Relaxed structures from a DFT study of an O vacancy holding one H in amorphous In-Zn oxide (In:Zn = 1:2)

They can include metastable forms and reference structures, such as a clean host or a free molecule. Learned potentials proposed many of the starting structures, and made any amorphous part.

A periodic cell (HIn24O83Zn48, charge +1), relaxed in r2SCAN:
156
Lattice="12.6061 0 0 0 12.6061 0 0 0 12.6061" pbc="T T T"
O 4.726 4.637 0.111
Zn 4.873 8.303 0.251
Zn 4.324 12.6 0.32
O 12.521 8.349 0.373
In 8.074 9.991 0.392
O 9.576 5.046 0.511
O 10.223 10.304 0.507
Zn 1.301 11.91 0.45
Zn 11.71 6.609 0.602
Zn 8.116 3.83 0.834
In 11.911 1.548 0.926
O 12.531 4.887 0.899
H 7.056 1.578 1.094
O 4.216 1.89 1.144
O 6.1 9.59 1.062
Zn 2.497 2.765 1.21
Zn 9.005 0.459 1.468
In 8.626 6.759 1.464
O 1.266 1.263 1.658
O 7.72 2.051 1.651
O 7.15 5.314 1.759
O 1.892 7.124 1.77
O 0.844 10.687 1.873
O 4.816 7.247 2.044
Zn 11.441 10.882 1.998
O 7.941 11.48 1.986
O 10.82 0.119 2.137
O 10.672 2.728 2.12
In 5.062 5.115 2.125
Zn 1.421 5.281 2.135
Zn 0.761 8.735 2.117
Zn 5.959 11.247 2.211
O 4.168 12 2.223
O 10.604 6.714 2.369
O 2.97 4.202 2.501
In 11.015 4.649 2.571
O 8.192 8.382 2.757
Zn 2.557 11.144 2.819
Zn 4.571 1.211 2.953
Zn 3.19 7.519 3.152
In 6.181 8.39 3.154
Zn 8.752 10.235 3.339
Zn 1.428 1.117 3.604
Zn 10.791 1.43 3.621
O 2.97 9.417 3.648
O 10.718 9.951 3.585
O 0.204 4.898 3.689
Zn 10.982 8 3.738
In 6.915 1.871 3.8
O 5.992 10.345 3.938
O 0.357 8.245 4.02
O 5.29 4.453 4.072
O 8.985 1.477 4.323
O 3.219 1.768 4.295
O 1.539 11.833 4.465
O 12.442 1.721 4.572
O 2.76 6.264 4.638
In 3.257 4.041 4.689
Zn 0.805 6.485 4.735
O 10.297 4.411 4.835
O 5.328 7.914 5.055
Zn 4.317 9.709 5.056
In 1.382 9.755 5.117
O 8.669 10.686 5.247
Zn 9.119 0.014 5.536
O 7.224 3.076 5.519
In 12.343 3.711 5.464
Zn 6.421 11.264 5.557
Zn 9.205 3.051 5.665
O 10.515 7.829 5.669
Zn 9.604 6.019 5.772
In 10.607 10.039 5.778
Zn 0.138 12.604 5.785
In 3.58 0.642 6.029
In 6.275 4.889 5.993
O 1.739 3.589 6.131
O 4.449 11.385 6.125
O 7.752 6.353 6.308
In 3.802 6.934 6.349
O 10.887 12.5 6.319
O 0.115 5.78 6.425
O 2.805 8.915 6.417
O 12.543 10.291 6.544
O 4.254 4.706 6.565
O 7.46 12.511 6.646
Zn 6.678 8.031 6.658
O 1.712 0.473 6.94
O 6.492 9.886 7.134
Zn 11.533 7.1 7.236
In 7.035 1.814 7.327
O 4.827 1.642 7.438
O 11.928 2.783 7.442
Zn 8.185 10.73 7.358
O 9.117 2.368 7.487
O 10.116 5.78 7.747
O 5.464 6.932 7.666
Zn 10.649 1.181 7.828
Zn 1.219 2.211 7.756
In 1.459 5.071 7.878
O 9.95 10.201 7.868
Zn 4.768 10.396 7.919
O 6.551 3.835 8.08
O 2.663 6.729 8.213
Zn 2.03 8.652 8.229
Zn 8.413 6.471 8.363
In 4.459 3.679 8.457
Zn 10.931 4.153 8.483
O 0.018 8.044 8.555
In 12.015 10.082 8.637
Zn 2.164 12.129 8.587
O 2.401 3.476 8.807
O 8.03 8.232 9.075
O 3.887 9.1 9.15
O 1.42 10.436 9.227
O 4.07 11.773 9.181
Zn 5.135 0.74 9.318
O 12.541 4.92 9.442
O 1.446 1.059 9.519
O 7.082 1.32 9.513
In 4.53 7.156 9.479
Zn 9.097 9.66 9.631
O 10.816 0.492 9.694
In 7.777 3.483 9.708
O 9.813 3.699 10.089
O 4.547 5.146 10.053
Zn 12.59 6.832 10.055
O 7.92 5.676 10.186
O 4.46 2.282 10.285
O 10.923 9.898 10.409
Zn 2.539 2.281 10.45
Zn 12.56 0.863 10.557
In 3.129 10.371 10.662
Zn 7.558 7.618 10.817
Zn 10.155 2.026 10.904
O 8.281 10.929 11.024
Zn 7.53 0.188 11.089
Zn 9.66 5.421 11.175
O 1.584 6.17 11.262
O 11.086 6.738 11.292
O 5.705 7.338 11.324
Zn 6.096 5.371 11.421
In 10.385 11.678 11.443
In 0.305 4.353 11.485
Zn 3.205 5.041 11.495
O 11.946 2.501 11.649
O 7.103 3.582 11.715
O 2.144 3.403 11.967
Zn 10.829 8.708 12.001
O 2.833 11.965 11.951
O 9.252 0.782 12.095
In 5.337 2.575 12.145
O 3.205 8.855 12.067
O 12.252 12.436 12.184
O 6.101 0.55 12.346
O 8.678 8.046 12.362
Zn 1.765 7.681 12.468

A periodic cell (HIn24O83Zn48, charge +1), relaxed in HSE06:
156
Lattice="12.6061 0 0 0 12.6061 0 0 0 12.6061" pbc="T T T"
O 4.723 4.629 0.115
Zn 4.874 8.316 0.243
Zn 4.305 12.597 0.319
O 12.514 8.33 0.388
In 8.081 9.999 0.377
Zn 1.278 11.867 0.411
O 9.56 5.056 0.514
O 10.225 10.319 0.491
Zn 11.677 6.598 0.595
Zn 8.095 3.842 0.84
In 11.932 1.553 0.931
O 12.535 4.896 0.903
H 7.065 1.586 1.111
O 4.219 1.887 1.135
O 6.121 9.582 1.056
Zn 2.508 2.771 1.205
Zn 9.012 0.442 1.457
In 8.618 6.758 1.474
O 1.266 1.288 1.674
O 7.732 2.048 1.661
O 7.139 5.327 1.761
O 1.904 7.134 1.78
O 0.842 10.682 1.86
Zn 11.432 10.891 2.005
O 7.953 11.46 1.979
O 10.831 0.135 2.126
O 10.71 2.745 2.118
In 5.06 5.126 2.118
Zn 1.42 5.298 2.148
O 4.82 7.251 2.051
Zn 0.763 8.731 2.126
Zn 5.961 11.222 2.213
O 4.172 11.991 2.216
O 10.589 6.697 2.377
O 2.97 4.21 2.505
In 11.033 4.653 2.583
O 8.18 8.344 2.798
Zn 2.547 11.144 2.821
Zn 4.566 1.204 2.947
Zn 3.196 7.525 3.165
In 6.177 8.382 3.156
Zn 8.741 10.207 3.35
Zn 1.433 1.135 3.617
Zn 10.803 1.447 3.607
O 10.714 9.94 3.583
O 0.202 4.912 3.701
Zn 10.982 7.992 3.74
O 2.96 9.424 3.656
In 6.943 1.819 3.809
O 6.004 10.329 3.941
O 0.356 8.244 4.03
O 5.277 4.476 4.061
O 9.001 1.458 4.323
O 3.236 1.762 4.312
O 1.503 11.819 4.454
O 12.445 1.741 4.58
In 3.264 4.056 4.685
O 2.765 6.267 4.653
O 10.305 4.407 4.844
Zn 0.813 6.487 4.757
O 5.314 7.911 5.045
Zn 4.311 9.707 5.057
In 1.375 9.754 5.117
O 8.696 10.686 5.256
O 7.22 3.056 5.505
In 12.351 3.723 5.47
Zn 9.148 0.014 5.562
Zn 9.205 3.04 5.647
Zn 6.406 11.269 5.562
O 10.511 7.818 5.67
Zn 0.149 0.015 5.776
Zn 9.593 6.014 5.786
In 10.611 10.014 5.775
In 3.606 0.657 6.044
In 6.281 4.864 5.954
O 1.747 3.615 6.113
O 4.442 11.393 6.118
O 7.729 6.329 6.306
O 10.915 12.497 6.339
O 0.116 5.776 6.443
In 3.804 6.932 6.355
O 2.793 8.907 6.407
O 12.532 10.242 6.543
O 4.285 4.71 6.557
Zn 6.656 8.024 6.637
O 7.463 12.517 6.632
O 1.739 0.481 6.932
O 6.491 9.884 7.128
Zn 11.527 7.093 7.245
In 7.054 1.813 7.331
Zn 8.19 10.721 7.329
O 4.848 1.648 7.435
O 11.941 2.804 7.441
O 9.123 2.346 7.459
Zn 1.23 2.217 7.739
O 5.443 6.962 7.673
Zn 10.663 1.189 7.832
O 10.104 5.784 7.757
In 1.455 5.072 7.885
O 9.955 10.192 7.864
Zn 4.773 10.398 7.925
O 6.565 3.825 8.083
O 2.661 6.719 8.202
Zn 2.026 8.646 8.217
In 4.478 3.696 8.446
Zn 8.393 6.466 8.373
Zn 10.932 4.162 8.496
O 0.014 8.033 8.569
In 12.016 10.062 8.629
Zn 2.161 12.141 8.596
O 2.424 3.484 8.772
O 8.045 8.227 9.097
O 3.871 9.097 9.148
O 1.41 10.442 9.218
O 4.071 11.774 9.182
Zn 5.134 0.754 9.315
O 1.439 1.076 9.514
O 7.09 1.325 9.506
O 12.553 4.908 9.462
In 4.523 7.165 9.477
Zn 9.112 9.661 9.63
O 10.816 0.51 9.704
In 7.756 3.481 9.725
O 4.537 5.158 10.04
O 9.785 3.694 10.084
Zn 12.582 6.819 10.072
O 7.897 5.669 10.198
O 4.468 2.302 10.276
Zn 2.548 2.304 10.419
O 10.939 9.923 10.403
Zn 12.555 0.888 10.556
In 3.118 10.362 10.646
Zn 7.551 7.617 10.831
Zn 10.16 2.034 10.915
O 8.288 10.928 11.023
Zn 7.528 0.188 11.089
Zn 9.641 5.42 11.181
O 1.579 6.167 11.277
O 11.064 6.751 11.292
O 5.689 7.341 11.311
Zn 6.077 5.371 11.413
In 10.386 11.691 11.435
In 0.315 4.353 11.504
Zn 3.205 5.037 11.49
O 11.944 2.515 11.666
O 7.087 3.573 11.719
O 2.826 11.933 11.943
O 2.143 3.401 11.954
Zn 10.855 8.732 11.996
O 9.246 0.775 12.089
In 5.331 2.567 12.139
O 3.201 8.857 12.052
O 12.245 12.452 12.178
O 6.073 0.548 12.312
O 8.657 8.049 12.388
Zn 1.765 7.681 12.48

A periodic cell (HIn24O83Zn48, charge +1), relaxed in r2SCAN:
156
Lattice="12.6061 0 0 0 12.6061 0 0 0 12.6061" pbc="T T T"
O 4.789 4.577 0.157
Zn 4.905 8.297 0.257
Zn 4.264 12.525 0.301
O 12.546 8.359 0.357
In 8.089 9.996 0.395
O 9.593 5.077 0.513
O 10.239 10.29 0.505
Zn 1.254 11.916 0.49
Zn 11.727 6.615 0.582
In 11.863 1.563 0.906
Zn 8.171 3.84 0.932
O 12.534 4.894 0.893
O 4.236 1.79 1.087
O 6.121 9.577 1.066
Zn 2.543 2.729 1.188
Zn 8.799 0.656 1.437
In 8.663 6.8 1.451
O 1.24 1.254 1.61
O 7.572 2.185 1.644
O 7.178 5.398 1.791
O 1.88 7.124 1.783
O 0.808 10.712 1.945
Zn 11.383 10.945 2
O 7.917 11.519 1.952
O 10.694 0.162 2.064
O 10.693 2.761 2.135
In 5.104 5.127 2.139
Zn 1.431 5.262 2.114
O 4.816 7.253 2.059
Zn 0.731 8.739 2.116
Zn 5.968 11.22 2.232
O 4.177 11.958 2.199
O 10.635 6.743 2.367
O 2.982 4.185 2.469
In 11.029 4.678 2.575
O 8.224 8.427 2.745
Zn 2.576 11.106 2.799
Zn 4.594 1.182 2.932
Zn 3.188 7.501 3.153
In 6.216 8.355 3.167
Zn 8.749 10.296 3.319
Zn 1.369 1.155 3.54
Zn 10.745 1.417 3.591
O 10.716 9.991 3.594
In 6.922 1.955 3.684
O 0.227 4.875 3.691
Zn 10.968 8.036 3.74
O 2.97 9.396 3.654
O 5.98 10.304 3.949
O 0.349 8.243 4.021
O 5.281 4.445 4.08
O 3.165 1.774 4.199
O 8.968 1.487 4.331
O 1.715 11.877 4.517
O 12.409 1.669 4.57
O 2.77 6.237 4.643
In 3.229 4.028 4.652
Zn 0.809 6.476 4.721
O 10.3 4.408 4.842
O 5.356 7.858 5.074
Zn 4.33 9.627 5.078
In 1.388 9.738 5.111
O 8.643 10.692 5.239
Zn 9.065 0.024 5.531
O 7.194 3.052 5.521
In 12.333 3.691 5.463
Zn 6.427 11.227 5.563
Zn 9.174 3.053 5.657
O 10.516 7.849 5.67
Zn 0.087 0.01 5.839
In 3.341 0.372 5.758
Zn 9.621 6.024 5.773
In 10.592 10.067 5.774
In 6.286 4.88 5.99
O 1.731 3.575 6.121
O 4.443 11.301 6.144
O 7.764 6.333 6.325
O 10.83 12.495 6.328
H 4.675 2.486 6.413
O 0.129 5.782 6.416
In 3.812 6.885 6.365
O 2.785 8.849 6.392
O 12.552 10.357 6.501
O 4.272 4.621 6.579
Zn 6.68 8.003 6.707
O 7.439 12.471 6.689
O 1.657 0.456 6.976
O 4.741 1.681 6.952
Zn 11.559 7.117 7.221
O 6.507 9.862 7.158
In 7.018 1.766 7.339
O 11.945 2.771 7.444
Zn 8.196 10.711 7.384
O 9.097 2.379 7.49
O 10.154 5.791 7.735
O 5.463 6.882 7.699
Zn 10.63 1.194 7.831
Zn 1.262 2.22 7.764
In 1.468 5.065 7.867
O 9.976 10.19 7.863
Zn 4.82 10.454 7.958
O 6.514 3.768 8.085
O 2.684 6.714 8.227
Zn 2.048 8.643 8.211
Zn 8.458 6.471 8.361
Zn 10.961 4.163 8.474
O 0.043 8.062 8.541
In 4.482 3.799 8.599
In 12.045 10.109 8.619
Zn 2.227 12.179 8.626
O 2.438 3.487 8.813
O 8.054 8.234 9.057
O 3.903 9.128 9.123
O 1.45 10.456 9.188
O 4.115 11.822 9.22
O 12.568 4.927 9.431
O 7.121 1.319 9.485
In 4.548 7.209 9.523
O 1.505 1.098 9.561
Zn 9.156 9.627 9.632
O 10.844 0.489 9.685
In 7.806 3.476 9.685
Zn 5.219 0.617 9.899
Zn 0.013 6.837 10.046
O 9.842 3.707 10.066
O 4.544 5.23 10.137
O 7.952 5.675 10.149
O 4.557 2.392 10.337
O 10.971 9.909 10.403
Zn 12.587 0.878 10.548
Zn 2.633 2.302 10.479
In 3.109 10.347 10.654
Zn 7.598 7.605 10.804
Zn 10.166 2.028 10.873
Zn 7.632 0.142 11.018
O 8.332 10.896 11.009
Zn 9.674 5.41 11.175
O 1.605 6.152 11.277
O 11.106 6.739 11.274
O 5.762 7.338 11.348
In 0.322 4.354 11.478
Zn 6.126 5.36 11.465
In 10.404 11.676 11.46
O 11.944 2.511 11.633
Zn 3.238 5.022 11.594
O 7.182 3.622 11.7
O 5.853 0.356 11.841
O 2.146 3.403 11.983
Zn 10.847 8.708 11.988
O 3.247 8.784 12.005
O 2.754 11.9 11.952
O 9.23 0.795 12.055
O 12.243 12.452 12.176
In 5.578 2.494 12.306
O 8.717 8.064 12.339
Zn 1.782 7.665 12.478

A periodic cell (HIn24O83Zn48, charge +1), relaxed in HSE06:
156
Lattice="12.6061 0 0 0 12.6061 0 0 0 12.6061" pbc="T T T"
O 4.765 4.589 0.149
Zn 4.903 8.319 0.252
Zn 4.256 12.53 0.298
O 12.537 8.35 0.373
In 8.1 10.008 0.388
O 9.574 5.075 0.527
O 10.242 10.307 0.492
Zn 1.244 11.905 0.469
Zn 11.701 6.613 0.582
In 11.886 1.565 0.909
Zn 8.134 3.84 0.94
O 12.538 4.907 0.895
O 4.243 1.802 1.074
O 6.143 9.574 1.067
Zn 2.549 2.739 1.177
Zn 8.829 0.634 1.443
In 8.652 6.794 1.459
O 1.249 1.266 1.612
O 7.663 2.179 1.716
O 7.147 5.416 1.75
O 1.888 7.136 1.792
O 0.819 10.716 1.938
Zn 11.381 10.947 2.006
O 7.94 11.492 1.957
O 10.726 0.172 2.063
O 10.762 2.772 2.147
In 5.091 5.137 2.125
Zn 1.425 5.283 2.129
O 4.816 7.259 2.062
Zn 0.741 8.745 2.126
Zn 5.982 11.206 2.245
O 4.192 11.958 2.19
O 10.618 6.728 2.373
O 2.972 4.191 2.471
In 11.04 4.683 2.58
O 8.21 8.379 2.789
Zn 2.585 11.11 2.806
Zn 4.609 1.189 2.921
Zn 3.192 7.505 3.166
In 6.208 8.352 3.162
Zn 8.738 10.256 3.342
Zn 1.38 1.178 3.542
Zn 10.761 1.43 3.587
O 10.716 9.977 3.593
In 6.97 1.89 3.694
O 0.217 4.896 3.7
Zn 10.974 8.024 3.742
O 2.969 9.402 3.663
O 0.355 8.247 4.032
O 6.003 10.291 3.959
O 5.263 4.473 4.062
O 3.183 1.77 4.202
O 8.999 1.456 4.358
O 1.714 11.872 4.524
O 12.424 1.686 4.577
In 3.235 4.038 4.645
O 2.771 6.238 4.654
Zn 0.814 6.481 4.744
O 10.306 4.405 4.853
O 5.34 7.848 5.058
Zn 4.333 9.62 5.078
In 1.395 9.736 5.115
O 8.68 10.679 5.26
O 7.199 3.036 5.507
In 12.338 3.704 5.461
Zn 9.105 0.01 5.577
Zn 9.181 3.039 5.649
Zn 6.404 11.247 5.575
O 10.516 7.834 5.67
Zn 0.109 0.024 5.824
In 3.351 0.374 5.752
Zn 9.609 6.017 5.79
In 10.611 10.038 5.772
In 6.293 4.854 5.94
O 1.735 3.601 6.097
O 4.43 11.299 6.135
O 7.741 6.308 6.322
H 4.716 2.461 6.388
O 0.122 5.779 6.433
In 3.81 6.88 6.367
O 2.78 8.838 6.389
O 10.874 12.486 6.356
O 12.553 10.307 6.503
O 4.303 4.623 6.564
Zn 6.654 7.99 6.672
O 7.45 12.466 6.687
O 4.775 1.656 6.918
O 1.681 0.463 6.967
O 6.495 9.851 7.148
Zn 11.546 7.109 7.233
In 7.04 1.761 7.337
Zn 8.199 10.672 7.344
O 11.954 2.798 7.437
O 9.104 2.358 7.474
Zn 1.27 2.229 7.735
O 5.441 6.905 7.701
Zn 10.647 1.201 7.836
O 10.135 5.796 7.752
In 1.449 5.069 7.875
O 9.985 10.169 7.858
Zn 4.811 10.441 7.959
O 6.52 3.751 8.087
O 2.679 6.696 8.212
Zn 2.041 8.629 8.205
Zn 8.432 6.468 8.379
Zn 10.951 4.167 8.488
In 4.492 3.835 8.575
O 0.037 8.05 8.557
In 12.045 10.086 8.614
Zn 2.214 12.186 8.632
O 2.455 3.501 8.768
O 8.068 8.233 9.085
O 3.879 9.119 9.131
O 1.435 10.46 9.187
O 4.104 11.81 9.216
O 1.485 1.114 9.544
O 7.12 1.321 9.478
O 12.569 4.915 9.453
In 4.551 7.218 9.517
Zn 9.164 9.641 9.636
O 10.839 0.508 9.698
In 7.776 3.47 9.704
Zn 5.216 0.616 9.874
O 9.805 3.702 10.067
O 4.536 5.242 10.122
Zn 12.598 6.826 10.065
O 7.919 5.668 10.175
O 4.542 2.399 10.288
Zn 2.617 2.333 10.431
O 10.981 9.935 10.399
Zn 12.578 0.899 10.549
In 3.09 10.345 10.645
Zn 7.591 7.614 10.823
Zn 10.167 2.034 10.886
Zn 7.623 0.154 11.032
O 8.332 10.903 11.017
Zn 9.65 5.403 11.192
O 1.59 6.161 11.289
O 11.079 6.748 11.282
O 5.743 7.353 11.334
In 0.325 4.357 11.498
Zn 6.115 5.372 11.467
In 10.405 11.691 11.456
O 11.94 2.527 11.65
Zn 3.225 5.038 11.574
O 7.145 3.598 11.707
O 5.83 0.381 11.818
O 2.755 11.884 11.946
O 2.146 3.407 11.961
Zn 10.865 8.733 11.986
O 3.236 8.807 12.011
O 9.228 0.787 12.055
In 5.501 2.514 12.238
O 12.239 12.467 12.171
O 8.699 8.07 12.369
Zn 1.779 7.676 12.489
